Relaxed structures: Fd-3m La2Zr2O7(110) on F-43m CuI(110)

1 cell of La2Zr2O7(110) on 3 of CuI(110), with [1-10] along [1-1-2]; the film is strained by −3.9% and −3.9% in the plane and +3.3% along its normal. The learned potential PET-MAD placed the film on the substrate, for up to three pairs of terminations. DFT then relaxed up to 6 Å on each side of the interface, with the rest of the substrate held and the rest of the film rigid, and the same atoms of each slab alone.

The interface (27 Cu, 27 I, 20 La, 70 O and 20 Zr atoms), relaxed in r2SCAN+rVV10:
164
Lattice="4.2321 5.9851 0 -8.4643 5.9851 0 0 0 53.76" pbc="T T F"
I -6.365 7.417 7.399
I -2.132 7.417 7.399
I 2.1 7.417 7.399
Cu -0.018 0.667 8.59
Cu -4.25 6.653 8.59
Cu -0.018 6.653 8.59
Cu -2.094 2.717 9.581
Cu -6.327 8.703 9.581
Cu -2.094 8.703 9.581
I -4.219 4.346 9.713
I 0.013 4.346 9.713
I -4.219 10.332 9.713
Cu -4.226 5.941 11.714
Cu 0.006 5.941 11.714
Cu -4.226 11.926 11.714
I -6.344 7.434 11.836
I -2.112 7.434 11.836
I 2.12 7.434 11.836
Cu -2.116 2.993 13.91
Cu 2.116 2.993 13.91
I -4.232 4.489 13.91
I 0 4.489 13.91
Cu -2.116 8.978 13.91
I -4.232 10.474 13.91
Cu 0 0 16.026
I -2.116 1.496 16.026
Cu -4.232 5.985 16.026
Cu 0 5.985 16.026
I -6.348 7.481 16.026
I -2.116 7.481 16.026
Cu -2.116 2.993 18.142
Cu 2.116 2.993 18.142
I -4.232 4.489 18.142
I 0 4.489 18.142
Cu -2.116 8.978 18.142
I -4.232 10.474 18.142
I -6.322 7.364 20.123
I 2.139 7.424 20.246
I -2.116 7.487 20.215
Cu -4.166 5.938 20.286
Cu -4.213 11.873 20.329
Cu -0.005 5.989 20.408
Cu -6.279 9.041 22.017
I -0.048 4.269 22.311
Cu -2.22 9.015 22.326
I -4.238 4.423 22.37
Cu -2.292 2.682 22.487
I -4.283 10.512 22.525
Cu 0.44 6.657 23.086
I -6.409 7.391 24.088
I -1.854 7.288 24.178
Cu -3.902 5.701 24.489
I -2.21 1.677 24.86
Cu -0.049 0.496 25.293
O -4.021 6.099 26.349
La -4.203 8.819 26.488
O -1.886 9.564 26.452
Zr -5.972 5.561 26.69
O -3.886 11.354 26.826
O -6.17 7.562 27.305
O 2.367 4.204 27.91
O -0.536 1.794 28.356
O -3.249 8.106 28.435
La -0.837 8.613 28.366
La -2.916 5.684 28.482
Zr 3.399 5.807 28.543
Zr 1.248 2.679 28.61
O -3.013 3.461 28.555
O -5.44 5.17 28.586
O -0.589 6.242 28.559
O -3.865 11.124 29.986
O 0.361 3.659 30.222
O 2.199 6.243 30.157
O -6.256 7.795 30.165
Zr 0.177 5.724 30.405
La -1.969 2.754 30.453
Zr -6.117 5.71 30.495
La -3.897 8.622 30.579
O -4.187 6.2 30.833
O -1.755 5.231 30.86
O -0.006 7.708 30.861
O -1.745 9.722 30.891
O -0.896 1.998 32.465
La 1.264 2.715 32.465
O -3.296 3.694 32.468
O 0.86 5.237 32.465
Zr -2.969 5.707 32.464
La 3.378 5.708 32.465
O -6.801 6.179 32.465
O -2.637 7.72 32.464
Zr -0.851 8.7 32.464
O -5.038 9.419 32.466
O -1.757 5.215 34.105
O -4.178 6.203 34.108
O 0.011 7.727 34.111
O -1.716 9.677 34.107
La -1.91 2.716 34.435
Zr -6.142 5.708 34.433
Zr 0.204 5.71 34.435
La -4.025 8.7 34.434
O 0.404 3.695 34.765
O 2.17 6.204 34.763
O -6.338 7.725 34.761
O -3.874 11.199 34.763
O -0.521 1.735 36.404
Zr 1.265 2.715 36.404
O -2.922 3.433 36.406
O -5.489 5.237 36.406
La -2.97 5.708 36.405
Zr 3.379 5.707 36.404
O -0.453 6.179 36.404
O -3.012 7.983 36.406
La -0.852 8.7 36.405
O -5.412 9.679 36.408
O 0.4 3.692 38.047
O 2.17 6.203 38.048
O -3.874 11.2 38.046
O -6.337 7.727 38.051
La -1.909 2.714 38.374
Zr -6.144 5.71 38.375
Zr 0.206 5.708 38.373
La -4.026 8.701 38.375
O -1.758 5.214 38.703
O -4.178 6.204 38.703
O 0.01 7.725 38.701
O -1.712 9.68 38.705
O -0.896 1.998 40.346
La 1.264 2.715 40.345
O -3.296 3.694 40.348
O 0.86 5.237 40.346
Zr -2.969 5.707 40.344
La 3.378 5.708 40.345
O -6.801 6.179 40.345
O -2.637 7.72 40.344
Zr -0.851 8.7 40.344
O -5.038 9.419 40.346
O -1.746 5.245 41.938
O -4.201 6.204 41.944
O -0.007 7.703 41.939
O -1.728 9.698 41.951
La -3.898 8.607 42.203
Zr -6.124 5.697 42.279
La -1.96 2.752 42.373
Zr 0.187 5.719 42.414
O 0.371 3.657 42.619
O 2.195 6.238 42.615
O -6.259 7.749 42.726
O -3.873 11.124 42.723
Zr 1.228 2.636 44.243
O -3.025 3.503 44.248
O -5.429 5.211 44.209
Zr 3.442 5.771 44.239
O -0.596 6.278 44.261
O -3.262 8.155 44.343
O -0.585 1.78 44.411
La -2.9 5.716 44.39
La -0.842 8.639 44.371
O 2.35 4.194 44.842
O -6.365 7.639 45.802
O -3.804 11.264 45.798
Zr -5.964 5.585 46.058
La -4.183 8.821 46.25
O -4.086 6.32 46.434
O -1.806 9.552 46.423

The strained slab of Fd-3m La2Zr2O7(110) alone (20 La, 70 O and 20 Zr atoms), relaxed in r2SCAN+rVV10:
110
Lattice="4.2321 5.9851 0 -8.4643 5.9851 0 0 0 33.6" pbc="T T F"
O -4.093 6.337 6.765
O -1.81 9.564 6.762
La -4.186 8.823 6.951
Zr -5.966 5.593 7.128
O -6.366 7.655 7.386
O -3.812 11.267 7.389
O 2.351 4.2 8.343
O -0.579 1.782 8.774
La -2.91 5.723 8.811
La -0.837 8.652 8.808
Zr 1.222 2.651 8.948
O -3.015 3.506 8.934
Zr 3.435 5.78 8.949
O -0.592 6.281 8.937
O -3.235 8.151 8.859
O -5.436 5.218 8.978
O -6.249 7.762 10.459
O -3.873 11.123 10.461
O 0.368 3.658 10.579
O 2.201 6.247 10.582
La -1.961 2.759 10.832
Zr 0.19 5.727 10.786
Zr -6.126 5.707 10.918
La -3.906 8.627 10.992
O -4.2 6.21 11.246
O -1.726 9.709 11.247
O -1.748 5.247 11.253
O -0.002 7.714 11.252
O -0.896 2.006 12.856
La 1.264 2.724 12.855
O -3.295 3.703 12.859
O 0.86 5.246 12.856
Zr -2.969 5.716 12.854
La 3.378 5.717 12.856
O -6.8 6.188 12.855
O -2.636 7.729 12.854
Zr -0.851 8.709 12.855
O -5.037 9.427 12.856
O -1.757 5.224 14.496
O -4.178 6.212 14.498
O 0.012 7.735 14.502
O -1.715 9.686 14.498
La -1.909 2.725 14.826
Zr -6.142 5.716 14.824
Zr 0.205 5.719 14.826
La -4.025 8.708 14.825
O 0.405 3.704 15.155
O 2.171 6.213 15.154
O -6.337 7.734 15.152
O -3.874 11.208 15.153
O -0.52 1.744 16.794
Zr 1.265 2.724 16.795
O -2.921 3.442 16.797
O -5.488 5.246 16.796
La -2.97 5.717 16.796
Zr 3.379 5.716 16.794
O -0.452 6.188 16.795
O -3.012 7.992 16.796
La -0.852 8.709 16.795
O -5.412 9.688 16.799
O 0.401 3.701 18.438
O 2.171 6.212 18.438
O -6.336 7.735 18.442
O -3.873 11.209 18.436
La -1.909 2.723 18.765
Zr -6.143 5.719 18.766
Zr 0.206 5.716 18.764
La -4.025 8.71 18.766
O -1.758 5.223 19.093
O -4.178 6.213 19.094
O 0.011 7.734 19.092
O -1.711 9.689 19.095
O -0.896 2.006 20.736
La 1.264 2.724 20.735
O -3.295 3.703 20.739
O 0.86 5.246 20.736
Zr -2.969 5.716 20.734
La 3.378 5.717 20.736
O -6.8 6.188 20.735
O -2.636 7.729 20.734
Zr -0.851 8.709 20.735
O -5.037 9.427 20.736
O -1.745 5.254 22.328
O -4.2 6.213 22.335
O -0.007 7.712 22.33
O -1.728 9.706 22.341
La -3.898 8.616 22.594
Zr -6.124 5.706 22.669
La -1.96 2.761 22.763
Zr 0.188 5.728 22.805
O 0.372 3.666 23.01
O 2.196 6.247 23.006
O -6.258 7.758 23.117
O -3.873 11.133 23.113
Zr 1.228 2.645 24.634
O -3.024 3.512 24.638
O -5.429 5.22 24.599
Zr 3.443 5.78 24.629
O -0.596 6.287 24.652
O -3.262 8.164 24.733
O -0.585 1.789 24.802
La -2.899 5.725 24.781
La -0.842 8.648 24.762
O 2.35 4.203 25.232
O -6.365 7.648 26.192
O -3.804 11.273 26.189
Zr -5.963 5.594 26.449
La -4.183 8.83 26.64
O -4.085 6.329 26.824
O -1.806 9.561 26.813
